Relaxed surfaces of Sc2NiZn16 (R3m)

Miller indices refer to the conventional cell with roughly a = 8.8 Å, c = 13.0 Å. A slab's termination, or an adsorbate's site, needn't be the most stable one. Unless it was free, the lattice is the bulk crystal's, which may come from another functional.

A (0001) slab (2 Ni, 4 Sc and 32 Zn atoms), relaxed in RPBE with the first 19 atoms held:
38
Lattice="8.9092 0 0 -4.4546 7.7156 0 0 0 22.3683" pbc="T T F"
Zn 0 2.597 9.431
Zn -2.206 6.417 9.431
Zn 2.206 6.417 9.431
Zn 2.169 1.252 9.658
Zn 6.74 1.252 9.658
Zn 4.455 5.211 9.658
Zn -2.121 3.919 9.886
Zn 2.121 3.919 9.886
Zn 0 7.593 9.886
Ni 0 0 10.527
Zn -1.315 2.283 11.841
Zn 1.315 2.283 11.841
Zn -3.135 5.436 11.841
Zn 3.135 5.436 11.841
Zn -1.82 7.713 11.841
Zn 1.82 7.713 11.841
Sc 4.455 2.572 11.864
Sc 0 5.144 11.976
Zn 0 0 13.145
Zn 3.127 0.177 7.294
Zn 5.782 0.177 7.294
Zn 1.717 2.619 7.294
Zn 7.192 2.619 7.294
Zn 3.045 4.919 7.294
Zn 5.865 4.919 7.294
Sc 0 0 7.901
Sc 0 5.144 7.918
Zn 4.455 2.572 8.618
Zn -2.164 3.895 13.925
Zn 2.164 3.895 13.925
Zn 0 7.642 13.925
Zn 2.35 1.357 14.164
Zn 6.559 1.357 14.164
Zn 4.455 5.002 14.164
Zn 0 2.592 14.341
Zn -2.21 6.42 14.341
Zn 2.21 6.42 14.341
Ni 0 5.144 14.402

A (0001) slab (2 Ni, 4 Sc and 32 Zn atoms), relaxed in RPBE with the first 19 atoms held:
38
Lattice="8.9092 0 0 -4.4546 7.7156 0 0 0 22.3683" pbc="T T F"
Zn 3.127 0.177 6.044
Zn 5.782 0.177 6.044
Zn 1.717 2.619 6.044
Zn 7.192 2.619 6.044
Zn 3.045 4.919 6.044
Zn 5.865 4.919 6.044
Sc 0 0 6.651
Sc 0 5.144 6.668
Zn 4.455 2.572 7.368
Zn 0 2.597 8.181
Zn -2.206 6.417 8.181
Zn 2.206 6.417 8.181
Zn 2.169 1.252 8.408
Zn 6.74 1.252 8.408
Zn 4.455 5.211 8.408
Zn -2.121 3.919 8.636
Zn 2.121 3.919 8.636
Zn 0 7.593 8.636
Ni 0 0 9.277
Zn -1.3 2.295 10.619
Zn 1.3 2.295 10.619
Zn -3.117 5.442 10.619
Zn 3.117 5.442 10.619
Zn -1.817 7.694 10.619
Zn 1.817 7.694 10.619
Sc 0 5.144 10.722
Sc 4.455 2.572 10.987
Zn -2.172 3.89 12.672
Zn 2.172 3.89 12.672
Zn 0 7.652 12.672
Zn 2.324 1.342 12.948
Zn 6.585 1.342 12.948
Zn 4.455 5.032 12.948
Ni 0 5.144 13.137
Zn 0 0 13.247
Zn 0 2.63 13.187
Zn -2.177 6.401 13.187
Zn 2.177 6.401 13.187

A (0001) slab with H added as an adsorbate (1 H, 2 Ni, 4 Sc and 32 Zn atoms), relaxed in RPBE with the first 19 atoms held:
39
Lattice="8.9092 0 0 -4.4546 7.7156 0 0 0 22.3683" pbc="T T F"
Ni 0 5.144 6.717
Zn 0 2.592 6.777
Zn -2.21 6.42 6.777
Zn 2.21 6.42 6.777
Zn 2.35 1.357 6.954
Zn 6.559 1.357 6.954
Zn 4.455 5.002 6.954
Zn -2.164 3.895 7.194
Zn 2.164 3.895 7.194
Zn 0 7.642 7.194
Zn 0 0 7.973
Sc 0 5.144 9.142
Zn -1.315 2.283 9.277
Zn 1.315 2.283 9.277
Sc 4.455 2.572 9.254
Zn -3.135 5.436 9.277
Zn 3.135 5.436 9.277
Zn -1.82 7.713 9.277
Zn 1.82 7.713 9.277
Ni 0.002 0.002 10.66
Zn 2.161 3.897 11.247
Zn 0 7.638 11.247
Zn -2.188 3.881 11.258
Zn 2.215 1.279 11.604
Zn 6.649 1.308 11.591
Zn -0.008 2.608 11.615
Zn 4.457 5.104 11.591
Zn -2.2 6.404 11.616
Zn 2.222 6.427 11.673
Zn 4.416 2.549 12.511
Sc 0.003 0 13.265
Sc -0.027 5.129 13.284
Zn 3.092 0.094 13.916
Zn 5.772 0.101 13.938
Zn 1.63 2.632 13.915
Zn 2.971 4.953 13.939
Zn 7.474 2.403 13.953
Zn 5.82 5.264 13.952
H -1.681 4.165 14.407

A (0001) slab with OH added as an adsorbate (1 H, 2 Ni, 1 O, 4 Sc and 32 Zn atoms), relaxed in RPBE with the first 19 atoms held:
40
Lattice="8.9092 0 0 -4.4546 7.7156 0 0 0 22.3683" pbc="T T F"
Ni 0 5.144 6.717
Zn 0 2.592 6.777
Zn -2.21 6.42 6.777
Zn 2.21 6.42 6.777
Zn 2.35 1.357 6.954
Zn 6.559 1.357 6.954
Zn 4.455 5.002 6.954
Zn -2.164 3.895 7.194
Zn 2.164 3.895 7.194
Zn 0 7.642 7.194
Zn 0 0 7.973
Sc 0 5.144 9.142
Zn -1.315 2.283 9.277
Zn 1.315 2.283 9.277
Sc 4.455 2.572 9.254
Zn -3.135 5.436 9.277
Zn 3.135 5.436 9.277
Zn -1.82 7.713 9.277
Zn 1.82 7.713 9.277
Ni -4.444 7.71 10.648
Zn -2.155 3.9 11.199
Zn 2.169 3.892 11.208
Zn -0.001 7.632 11.196
Zn 6.649 1.305 11.537
Zn 2.239 1.273 11.584
Zn 4.472 5.137 11.584
Zn -0.001 2.555 11.715
Zn -2.206 6.417 11.653
Zn 2.242 6.438 11.712
Zn 4.477 2.557 12.552
Sc 0.021 5.131 13.171
Sc 8.877 0.017 13.361
Zn 5.55 0.031 13.868
Zn 1.76 2.643 13.866
Zn 7.202 2.895 13.877
Zn 3.049 4.88 13.872
Zn 2.952 0.041 13.975
Zn 5.896 5.143 13.98
O 7.481 0.833 14.76
H 7.54 0.793 15.729

A (0001) slab with OH added as an adsorbate (1 H, 2 Ni, 1 O, 4 Sc and 32 Zn atoms), relaxed in RPBE with the first 19 atoms held:
40
Lattice="8.9092 0 0 -4.4546 7.7156 0 0 0 22.3683" pbc="T T F"
Ni 0 5.144 6.717
Zn 0 2.592 6.777
Zn -2.21 6.42 6.777
Zn 2.21 6.42 6.777
Zn 2.35 1.357 6.954
Zn 6.559 1.357 6.954
Zn 4.455 5.002 6.954
Zn -2.164 3.895 7.194
Zn 2.164 3.895 7.194
Zn 0 7.642 7.194
Zn 0 0 7.973
Sc 0 5.144 9.142
Zn -1.315 2.283 9.277
Zn 1.315 2.283 9.277
Sc 4.455 2.572 9.254
Zn -3.135 5.436 9.277
Zn 3.135 5.436 9.277
Zn -1.82 7.713 9.277
Zn 1.82 7.713 9.277
Ni 0 0 10.589
Zn -2.161 3.896 11.165
Zn 2.161 3.896 11.165
Zn 0 7.64 11.165
Zn 2.212 1.277 11.596
Zn 6.697 1.277 11.596
Zn 4.455 5.161 11.596
Zn 0 2.579 11.669
Zn -2.221 6.426 11.669
Zn 2.221 6.426 11.669
Zn 4.455 2.572 12.543
Sc 0 5.144 13.161
Sc 0 0 13.49
Zn 3.18 0.114 13.823
Zn 5.73 0.114 13.823
Zn 1.689 2.697 13.823
Zn 7.22 2.697 13.823
Zn 2.964 4.905 13.823
Zn 5.945 4.905 13.823
O 0 0 15.372
H 0 0 16.335

A (0001) slab (2 Ni, 4 Sc and 32 Zn atoms), relaxed in RPBE with the first 19 atoms held:
38
Lattice="8.9092 0 0 -4.4546 7.7156 0 0 0 22.3683" pbc="T T F"
Ni 0 5.144 6.717
Zn 0 2.592 6.777
Zn -2.21 6.42 6.777
Zn 2.21 6.42 6.777
Zn 2.35 1.357 6.954
Zn 6.559 1.357 6.954
Zn 4.455 5.002 6.954
Zn -2.164 3.895 7.194
Zn 2.164 3.895 7.194
Zn 0 7.642 7.194
Zn 0 0 7.973
Sc 0 5.144 9.142
Zn -1.315 2.283 9.277
Zn 1.315 2.283 9.277
Sc 4.455 2.572 9.254
Zn -3.135 5.436 9.277
Zn 3.135 5.436 9.277
Zn -1.82 7.713 9.277
Zn 1.82 7.713 9.277
Ni 0.003 0.002 10.669
Zn -2.168 3.892 11.225
Zn 2.164 3.894 11.228
Zn 0 7.643 11.228
Zn 2.231 1.288 11.582
Zn 6.675 1.289 11.583
Zn 4.454 5.136 11.583
Zn -0.001 2.598 11.668
Zn -2.205 6.415 11.668
Zn 2.207 6.418 11.657
Zn 4.452 2.57 12.554
Sc -0.002 5.143 13.237
Sc 4.453 7.715 13.255
Zn 3.139 0.122 13.881
Zn 5.788 0.109 13.89
Zn 7.235 2.649 13.888
Zn 1.675 2.658 13.881
Zn 5.911 4.94 13.888
Zn 2.988 4.959 13.89
